Relaxed structures from a DFT study of AlMe3 adsorbed on amorphous Al2O3 with 7.2 F per nm²

They can include metastable forms and reference structures, such as a clean host or a free molecule. Learned potentials proposed many of the starting structures, and made any amorphous part.

A slab (Al37C3F8H15O53), relaxed in r2SCAN+rVV10 with the first 52 atoms held:
116
Lattice="10.3634 0 0 -0.0736 10.699 0 0 0 32" pbc="T T F"
H 0.559 4.656 5
H 9.607 0.713 5.199
H 5.632 10.403 5.731
O 0.467 5.129 5.829
O 9.748 10.666 5.761
H 9.216 6.821 6.071
O 5.081 10.394 6.52
H 5.85 3.325 6.611
H 1.074 0.032 6.696
O 8.667 6.339 6.703
O 9.895 2.857 6.856
O 7.309 9.059 6.923
O 7.394 1.112 7.008
O 5.21 2.731 7.013
O 2.407 3.369 7.13
Al 9.449 4.684 7.081
Al 1.776 5.05 7.104
O 2.843 6.349 7.106
Al 8.641 10.293 7.097
O 1.708 0.529 7.281
Al 1.059 2.227 7.485
Al 5.694 1.061 7.626
O 7.882 4.029 7.639
O 9.609 8.793 7.656
Al 8.473 2.212 7.85
Al 5.698 9.097 7.78
Al 8.071 7.673 7.858
O 3.776 9.044 8.201
Al 3.864 3.176 8.336
O 0.419 4.942 8.326
O 9.387 0.712 8.424
Al 3.141 7.388 8.432
O 4.031 1.361 8.509
O 6.329 7.542 8.528
Al 2.936 10.63 8.5
O 5.972 10.427 8.972
Al 6.879 4.149 9.114
O 0.801 2.328 9.245
O 5.134 4.168 9.174
Al 10.305 8.272 9.16
O 1.593 7.613 9.329
O 9.011 7.104 9.36
O 7.605 2.534 9.503
O 2.728 4.054 9.619
Al 0.226 0.58 9.739
O 4.096 6.629 9.674
Al 0.954 4.024 9.782
O 1.936 10.629 9.955
O 7.274 5.504 10.122
Al 5.875 6.843 10.183
O 9.971 9.604 10.252
Al 4.009 4.947 10.604
Al 8.883 5.936 10.681
Al 5.902 10.091 10.689
O 10.062 4.585 10.874
Al 8.13 1.852 11.042
Al 1.99 7.248 11.046
O 9.806 1.264 11.241
O 6.344 8.366 11.217
O 7.019 0.567 11.485
O 2.478 5.633 11.524
O 5.216 5.712 11.649
O 0.322 7.46 11.665
Al 2.602 10.428 11.693
O 4.467 10.556 11.666
Al 10.082 9.139 11.908
O 2.774 8.539 11.984
O 8.037 3.244 12.109
O 2.3 1.433 12.343
O 5.238 2.475 12.347
O 8.638 5.962 12.449
O 0.893 10.193 12.601
Al 9.502 4.333 12.696
Al 0.453 1.209 12.757
Al 5.736 0.701 12.939
F 0.353 2.998 12.963
Al 7.057 8.406 12.954
O 8.843 8.561 12.986
Al 3.619 2.33 13.075
Al 6.661 3.177 13.23
Al 2.252 5.229 13.264
Al 9.929 6.944 13.343
Al 5.147 5.935 13.39
O 0.54 5.429 13.471
O 3.202 3.877 13.578
O 6.613 9.955 13.647
Al 2.754 8.13 13.727
O 3.468 6.516 13.851
O 6.474 7.035 13.887
O 6.129 4.616 14.046
F 4.281 1.025 14.081
O 9.507 1.157 14.116
O 6.858 1.676 14.127
F 1.055 7.869 14.156
O 8.71 4.096 14.374
Al 7.906 0.309 14.499
F 3.413 9.312 14.646
Al 7.566 5.606 14.697
F 8.995 6.736 14.866
Al 9.525 2.7 15.082
F 0.689 2.944 15.67
F 8.053 10.401 16.021
F 8.54 2.476 16.533
H 6.623 4.352 16.474
H 5.437 2.143 16.745
C 7.284 5.215 16.652
H 8.31 5.01 16.977
H 6.806 5.908 17.34
C 5.813 2.236 17.769
Al 7.504 3.174 17.848
H 5.929 1.218 18.151
H 5.031 2.717 18.362
H 9.611 3.958 19.067
C 8.637 3.563 19.367
H 8.824 2.66 19.955
H 8.183 4.294 20.04

A slab (Al37C3F8H15O53), relaxed in r2SCAN+rVV10 with the first 52 atoms held:
116
Lattice="10.3634 0 0 -0.0736 10.699 0 0 0 32" pbc="T T F"
H 0.559 4.656 5
H 9.607 0.713 5.199
H 5.632 10.403 5.731
O 0.467 5.129 5.829
O 9.748 10.666 5.761
H 9.216 6.821 6.071
O 5.081 10.394 6.52
H 5.85 3.325 6.611
H 1.074 0.032 6.696
O 8.667 6.339 6.703
O 9.895 2.857 6.856
O 7.309 9.059 6.923
O 7.394 1.112 7.008
O 5.21 2.731 7.013
O 2.407 3.369 7.13
Al 9.449 4.684 7.081
Al 1.776 5.05 7.104
O 2.843 6.349 7.106
Al 8.641 10.293 7.097
O 1.708 0.529 7.281
Al 1.059 2.227 7.485
Al 5.694 1.061 7.626
O 7.882 4.029 7.639
O 9.609 8.793 7.656
Al 8.473 2.212 7.85
Al 5.698 9.097 7.78
Al 8.071 7.673 7.858
O 3.776 9.044 8.201
Al 3.864 3.176 8.336
O 0.419 4.942 8.326
O 9.387 0.712 8.424
Al 3.141 7.388 8.432
O 4.031 1.361 8.509
O 6.329 7.542 8.528
Al 2.936 10.63 8.5
O 5.972 10.427 8.972
Al 6.879 4.149 9.114
O 0.801 2.328 9.245
O 5.134 4.168 9.174
Al 10.305 8.272 9.16
O 1.593 7.613 9.329
O 9.011 7.104 9.36
O 7.605 2.534 9.503
O 2.728 4.054 9.619
Al 0.226 0.58 9.739
O 4.096 6.629 9.674
Al 0.954 4.024 9.782
O 1.936 10.629 9.955
O 7.274 5.504 10.122
Al 5.875 6.843 10.183
O 9.971 9.604 10.252
Al 4.009 4.947 10.604
Al 8.881 5.939 10.682
Al 5.9 10.092 10.687
O 10.06 4.59 10.87
Al 8.128 1.854 11.046
Al 1.989 7.251 11.046
O 9.802 1.263 11.237
O 6.345 8.367 11.21
O 7.015 0.568 11.485
O 2.478 5.636 11.524
O 5.219 5.699 11.651
O 0.321 7.461 11.665
Al 2.599 10.43 11.693
O 4.464 10.554 11.664
Al 10.082 9.141 11.908
O 2.772 8.54 11.987
O 8.033 3.245 12.119
O 2.297 1.437 12.338
O 5.231 2.475 12.345
O 8.641 5.96 12.454
O 0.892 10.196 12.601
Al 9.51 4.335 12.686
Al 0.451 1.212 12.756
Al 5.728 0.695 12.94
F 0.356 3.005 12.928
Al 7.058 8.406 12.944
O 8.845 8.558 12.987
Al 3.613 2.33 13.077
Al 6.647 3.166 13.231
Al 2.259 5.234 13.264
Al 9.933 6.947 13.346
Al 5.152 5.921 13.392
O 0.547 5.434 13.473
O 3.224 3.889 13.569
O 6.609 9.949 13.645
Al 2.759 8.13 13.73
O 3.476 6.516 13.852
O 6.481 7.026 13.859
F 4.27 1.019 14.073
O 9.487 1.165 14.095
O 6.845 1.67 14.125
O 6.15 4.611 14.071
F 1.058 7.871 14.158
O 8.745 4.114 14.378
Al 7.9 0.311 14.494
Al 7.6 5.573 14.674
F 3.427 9.304 14.652
F 8.984 6.731 14.872
Al 9.552 2.695 15.077
F 0.772 2.813 15.55
F 8.082 10.402 16.008
H 6.566 6.606 16.17
F 8.561 2.707 16.528
H 0.147 5.292 16.523
C 6.953 5.686 16.644
H 6.044 5.145 16.918
Al 8.346 4.268 17.508
C 10.116 5.072 17.518
H 7.35 6.175 17.546
H 0.483 4.423 18.01
H 10.101 6.019 18.067
H 6.394 3.142 18.724
C 7.32 3.638 19.029
H 7.892 2.907 19.607
H 7.042 4.442 19.716

A slab (Al37C3F8H15O53), relaxed in r2SCAN+rVV10 with the first 52 atoms held:
116
Lattice="10.3634 0 0 -0.0736 10.699 0 0 0 32" pbc="T T F"
H 0.559 4.656 5
H 9.607 0.713 5.199
H 5.632 10.403 5.731
O 0.467 5.129 5.829
O 9.748 10.666 5.761
H 9.216 6.821 6.071
O 5.081 10.394 6.52
H 5.85 3.325 6.611
H 1.074 0.032 6.696
O 8.667 6.339 6.703
O 9.895 2.857 6.856
O 7.309 9.059 6.923
O 7.394 1.112 7.008
O 5.21 2.731 7.013
O 2.407 3.369 7.13
Al 9.449 4.684 7.081
Al 1.776 5.05 7.104
O 2.843 6.349 7.106
Al 8.641 10.293 7.097
O 1.708 0.529 7.281
Al 1.059 2.227 7.485
Al 5.694 1.061 7.626
O 7.882 4.029 7.639
O 9.609 8.793 7.656
Al 8.473 2.212 7.85
Al 5.698 9.097 7.78
Al 8.071 7.673 7.858
O 3.776 9.044 8.201
Al 3.864 3.176 8.336
O 0.419 4.942 8.326
O 9.387 0.712 8.424
Al 3.141 7.388 8.432
O 4.031 1.361 8.509
O 6.329 7.542 8.528
Al 2.936 10.63 8.5
O 5.972 10.427 8.972
Al 6.879 4.149 9.114
O 0.801 2.328 9.245
O 5.134 4.168 9.174
Al 10.305 8.272 9.16
O 1.593 7.613 9.329
O 9.011 7.104 9.36
O 7.605 2.534 9.503
O 2.728 4.054 9.619
Al 0.226 0.58 9.739
O 4.096 6.629 9.674
Al 0.954 4.024 9.782
O 1.936 10.629 9.955
O 7.274 5.504 10.122
Al 5.875 6.843 10.183
O 9.971 9.604 10.252
Al 4.009 4.947 10.604
Al 8.883 5.933 10.694
Al 5.903 10.086 10.683
O 10.071 4.598 10.886
Al 8.13 1.856 11.047
Al 2.001 7.243 11.043
O 9.808 1.283 11.216
O 6.336 8.37 11.231
O 7.022 0.555 11.482
O 2.475 5.625 11.54
O 5.213 5.719 11.65
O 0.335 7.462 11.662
Al 2.604 10.429 11.686
O 4.474 10.543 11.671
Al 10.091 9.149 11.904
O 2.779 8.537 11.984
O 8.031 3.266 12.103
O 2.307 1.444 12.305
O 5.195 2.501 12.28
O 8.646 5.954 12.479
O 0.902 10.21 12.585
Al 0.471 1.245 12.713
Al 9.496 4.326 12.736
Al 5.74 0.692 12.928
F 0.401 3.044 12.933
O 8.837 8.529 12.936
Al 7.05 8.425 12.972
Al 3.607 2.343 13.055
Al 6.605 3.193 13.163
Al 2.234 5.227 13.284
Al 9.925 6.961 13.311
Al 5.14 5.96 13.39
O 0.521 5.46 13.532
O 3.146 3.856 13.621
Al 2.746 8.136 13.726
O 6.648 9.977 13.722
O 3.456 6.52 13.854
O 6.477 7.035 13.899
O 9.531 1.201 13.992
O 6.838 1.687 14.021
O 6.07 4.599 14.036
F 4.28 1.036 14.051
F 1.036 7.906 14.147
O 8.682 4.085 14.428
Al 7.965 0.404 14.533
F 3.408 9.31 14.656
Al 7.465 5.492 14.805
F 8.967 6.957 14.979
Al 9.357 2.605 15.148
F 8.713 9.752 15.399
F 0.374 2.896 15.998
F 8.274 1.534 16.057
Al 8.776 8.274 16.429
H 6.199 8.252 16.507
C 7.191 5.309 16.723
H 0.898 8.74 16.773
H 7.071 4.229 16.884
H 6.279 5.773 17.099
H 0.525 7.081 17.23
C 7.012 8.427 17.215
C 0.151 8.108 17.26
H 8.009 5.624 17.377
H 6.912 9.466 17.555
H 6.842 7.791 18.083
H 0.119 8.405 18.311

A slab (Al37C3F8H15O53), relaxed in r2SCAN+rVV10 with the first 52 atoms held:
116
Lattice="10.3634 0 0 -0.0736 10.699 0 0 0 32" pbc="T T F"
H 0.559 4.656 5
H 9.607 0.713 5.199
H 5.632 10.403 5.731
O 0.467 5.129 5.829
O 9.748 10.666 5.761
H 9.216 6.821 6.071
O 5.081 10.394 6.52
H 5.85 3.325 6.611
H 1.074 0.032 6.696
O 8.667 6.339 6.703
O 9.895 2.857 6.856
O 7.309 9.059 6.923
O 7.394 1.112 7.008
O 5.21 2.731 7.013
O 2.407 3.369 7.13
Al 9.449 4.684 7.081
Al 1.776 5.05 7.104
O 2.843 6.349 7.106
Al 8.641 10.293 7.097
O 1.708 0.529 7.281
Al 1.059 2.227 7.485
Al 5.694 1.061 7.626
O 7.882 4.029 7.639
O 9.609 8.793 7.656
Al 8.473 2.212 7.85
Al 5.698 9.097 7.78
Al 8.071 7.673 7.858
O 3.776 9.044 8.201
Al 3.864 3.176 8.336
O 0.419 4.942 8.326
O 9.387 0.712 8.424
Al 3.141 7.388 8.432
O 4.031 1.361 8.509
O 6.329 7.542 8.528
Al 2.936 10.63 8.5
O 5.972 10.427 8.972
Al 6.879 4.149 9.114
O 0.801 2.328 9.245
O 5.134 4.168 9.174
Al 10.305 8.272 9.16
O 1.593 7.613 9.329
O 9.011 7.104 9.36
O 7.605 2.534 9.503
O 2.728 4.054 9.619
Al 0.226 0.58 9.739
O 4.096 6.629 9.674
Al 0.954 4.024 9.782
O 1.936 10.629 9.955
O 7.274 5.504 10.122
Al 5.875 6.843 10.183
O 9.971 9.604 10.252
Al 4.009 4.947 10.604
Al 8.836 5.967 10.694
Al 5.964 10.063 10.662
O 9.969 4.666 10.771
Al 8.159 1.83 11.041
Al 1.999 7.303 11.045
O 9.856 1.306 11.222
O 6.374 8.355 11.19
O 7.156 0.444 11.509
O 2.481 5.697 11.498
O 5.217 5.7 11.639
O 4.568 10.554 11.638
F 1.159 3.272 11.691
O 0.355 7.525 11.724
Al 2.712 10.433 11.675
O 2.795 8.575 12.017
Al 10.096 9.259 11.956
O 8.181 3.174 12.172
O 2.63 1.437 12.3
O 5.552 2.441 12.435
Al 0.824 1.534 12.465
O 8.638 5.913 12.503
Al 9.768 4.072 12.557
O 0.936 10.384 12.559
Al 5.901 0.675 12.902
Al 7.035 8.438 12.922
Al 3.902 2.367 13.046
O 8.826 8.551 12.951
Al 2.284 5.19 13.182
Al 9.984 6.927 13.317
O 3.477 3.982 13.395
O 0.551 5.31 13.434
Al 5.068 5.796 13.384
Al 6.973 3.103 13.496
O 0.059 2.557 13.681
Al 2.781 8.116 13.747
O 6.443 6.999 13.754
O 6.374 9.827 13.761
O 3.437 6.489 13.864
F 4.434 1.065 14.121
O 6.193 4.604 14.053
Al 7.67 5.673 14.07
O 7.045 1.509 14.236
F 1.063 7.83 14.176
O 8.537 4.128 14.476
F 3.438 9.258 14.718
F 8.962 6.707 14.831
H 1.43 0.179 14.973
Al 7.03 0.041 15.198
Al 9.866 3.244 15.183
F 8.675 10.309 15.493
C 1.337 0.391 16.04
F 0.624 4.003 16.131
H 1.796 1.37 16.221
F 9.225 2.01 16.267
H 1.902 10.362 16.545
H 4.93 10.5 16.64
Al 9.881 0.358 16.701
C 5.997 10.586 16.863
H 6.283 9.709 17.448
H 6.201 0.761 17.507
C 9.233 10.578 18.484
H 9.147 9.493 18.6
H 8.339 0.306 18.755
H 10.033 0.215 19.229

A slab (Al37C3F8H15O53), relaxed in r2SCAN+rVV10 with the first 52 atoms held:
116
Lattice="10.3634 0 0 -0.0736 10.699 0 0 0 32" pbc="T T F"
H 0.559 4.656 5
H 9.607 0.713 5.199
H 5.632 10.403 5.731
O 0.467 5.129 5.829
O 9.748 10.666 5.761
H 9.216 6.821 6.071
O 5.081 10.394 6.52
H 5.85 3.325 6.611
H 1.074 0.032 6.696
O 8.667 6.339 6.703
O 9.895 2.857 6.856
O 7.309 9.059 6.923
O 7.394 1.112 7.008
O 5.21 2.731 7.013
O 2.407 3.369 7.13
Al 9.449 4.684 7.081
Al 1.776 5.05 7.104
O 2.843 6.349 7.106
Al 8.641 10.293 7.097
O 1.708 0.529 7.281
Al 1.059 2.227 7.485
Al 5.694 1.061 7.626
O 7.882 4.029 7.639
O 9.609 8.793 7.656
Al 8.473 2.212 7.85
Al 5.698 9.097 7.78
Al 8.071 7.673 7.858
O 3.776 9.044 8.201
Al 3.864 3.176 8.336
O 0.419 4.942 8.326
O 9.387 0.712 8.424
Al 3.141 7.388 8.432
O 4.031 1.361 8.509
O 6.329 7.542 8.528
Al 2.936 10.63 8.5
O 5.972 10.427 8.972
Al 6.879 4.149 9.114
O 0.801 2.328 9.245
O 5.134 4.168 9.174
Al 10.305 8.272 9.16
O 1.593 7.613 9.329
O 9.011 7.104 9.36
O 7.605 2.534 9.503
O 2.728 4.054 9.619
Al 0.226 0.58 9.739
O 4.096 6.629 9.674
Al 0.954 4.024 9.782
O 1.936 10.629 9.955
O 7.274 5.504 10.122
Al 5.875 6.843 10.183
O 9.971 9.604 10.252
Al 4.009 4.947 10.604
Al 8.873 5.943 10.703
Al 5.929 10.071 10.659
O 10.055 4.621 10.874
Al 1.995 7.268 11.048
Al 8.169 1.833 11.067
O 6.343 8.368 11.195
O 9.845 1.243 11.274
O 7.074 0.499 11.51
O 2.472 5.644 11.514
O 5.212 5.707 11.646
Al 2.652 10.425 11.644
O 4.497 10.579 11.588
O 0.328 7.5 11.683
Al 10.084 9.217 11.92
O 2.845 8.525 11.975
O 2.437 1.471 12.225
O 8.117 3.169 12.217
O 5.354 2.473 12.36
O 8.624 5.948 12.508
O 1.009 10.202 12.513
Al 0.665 1.276 12.729
F 0.549 3.092 12.733
Al 5.756 0.699 12.842
Al 9.589 4.278 12.755
Al 7.011 8.476 12.929
O 8.795 8.607 12.924
Al 3.703 2.367 13.015
Al 2.267 5.244 13.246
Al 9.968 6.991 13.324
Al 6.756 3.109 13.36
Al 5.107 5.89 13.387
O 3.313 3.934 13.518
O 0.567 5.469 13.495
Al 2.768 8.159 13.722
O 6.246 9.854 13.718
O 6.446 7.052 13.815
O 3.46 6.532 13.861
F 4.271 1.039 14.037
O 6.187 4.627 14.027
F 1.053 7.93 14.148
O 6.825 1.57 14.223
O 0.028 1.197 14.32
Al 7.626 5.728 14.33
O 8.754 4.248 14.398
F 3.361 9.319 14.717
F 8.978 6.882 14.814
Al 6.75 0.088 15.185
F 8.368 10.319 15.543
Al 9.995 0.468 15.764
H 8.58 2.008 15.865
Al 9.048 4.292 16.135
F 7.615 5.364 16.218
H 4.715 0.013 16.665
F -0.004 5.106 16.731
H 0.798 9.197 16.736
H 10.139 2.303 16.844
C 9.048 2.416 16.767
C 5.716 10.658 16.849
C 0.622 10.226 17.063
H 1.603 10.688 17.197
H 5.909 9.711 17.36
H 6.046 0.76 17.548
H 8.559 2.094 17.68
H 0.139 10.174 18.042
